Relaxed structures: CoAlGe

In CoAlGe, a fraction x of the Ge atoms was replaced by Si. Every composition used one cell of 12 atoms with 4 of these sites, and the atoms and the lattice relaxed.

Co4Al4SiGe3 (I4mm), spin-polarized, relaxed in PBEsol:
{"group": "I4mm", "cell": {"a": 5.462, "c": 10.988}, "sites": [["Al", "2a", 0, 0, 0.3869], ["Al", "2a", 0, 0, 0.8963], ["Al", "4b", 0, 0.5, 0.1095], ["Co", "8c", 0.2499, 0.2499, 0.2481], ["Ge", "2a", 0, 0, 0.6147], ["Ge", "4b", 0, 0.5, 0.3821], ["Si", "2a", 0, 0, 0.1266]]}

Co2Al2SiGe (Imma), spin-polarized, relaxed in PBEsol:
{"group": "Imma", "cell": {"a": 5.426, "b": 5.431, "c": 10.956}, "sites": [["Al", "4e", 0, 0.25, 0.1483], ["Al", "4e", 0, 0.25, 0.639], ["Co", "8f", 0.25, 0, 0], ["Ge", "4e", 0, 0.25, 0.8657], ["Si", "4e", 0, 0.25, 0.3775]]}

Co2Al2SiGe (Imma), spin-polarized, relaxed in r2SCAN+rVV10:
{"group": "Imma", "cell": {"a": 5.464, "b": 5.468, "c": 10.886}, "sites": [["Al", "4e", 0, 0.25, 0.3538], ["Al", "4e", 0, 0.25, 0.8627], ["Co", "8f", 0.25, 0, 0], ["Ge", "4e", 0, 0.25, 0.6338], ["Si", "4e", 0, 0.25, 0.122]]}

Co2Al2SiGe (Imma), spin-polarized, relaxed in HSE06:
{"group": "Imma", "cell": {"a": 5.513, "b": 5.514, "c": 10.807}, "sites": [["Al", "4e", 0, 0.25, 0.1364], ["Al", "4e", 0, 0.25, 0.6447], ["Co", "8f", 0.2491, 0, 0], ["Ge", "4e", 0, 0.25, 0.3678], ["Si", "4e", 0, 0.25, 0.8791]]}

Co4Al4Si3Ge (I4mm), relaxed in PBEsol:
{"group": "I4mm", "cell": {"a": 5.386, "c": 10.929}, "sites": [["Al", "2a", 0, 0, 0.1086], ["Al", "2a", 0, 0, 0.5992], ["Al", "4b", 0, 0.5, 0.397], ["Co", "8c", 0.2499, 0.2499, 0.7482], ["Ge", "2a", 0, 0, 0.8836], ["Si", "2a", 0, 0, 0.3718], ["Si", "4b", 0, 0.5, 0.125]]}

CoAlSi (P4/nmm), relaxed in r2SCAN:
{"group": "P4/nmm", "origin": 2, "cell": {"a": 3.792, "c": 5.448}, "sites": [["Al", "2c", 0.25, 0.25, 0.2956], ["Co", "2a", 0.25, 0.75, 0], ["Si", "2c", 0.25, 0.25, 0.75]]}

CoAlSi (P4/nmm), relaxed in r2SCAN+rVV10:
{"group": "P4/nmm", "origin": 2, "cell": {"a": 3.783, "c": 5.445}, "sites": [["Al", "2c", 0.25, 0.25, 0.2959], ["Co", "2a", 0.25, 0.75, 0], ["Si", "2c", 0.25, 0.25, 0.7498]]}

CoAlSi (P4/nmm), relaxed in HSE06:
{"group": "P4/nmm", "origin": 2, "cell": {"a": 3.754, "c": 5.479}, "sites": [["Al", "2c", 0.25, 0.25, 0.2981], ["Co", "2a", 0.25, 0.75, 0], ["Si", "2c", 0.25, 0.25, 0.7477]]}
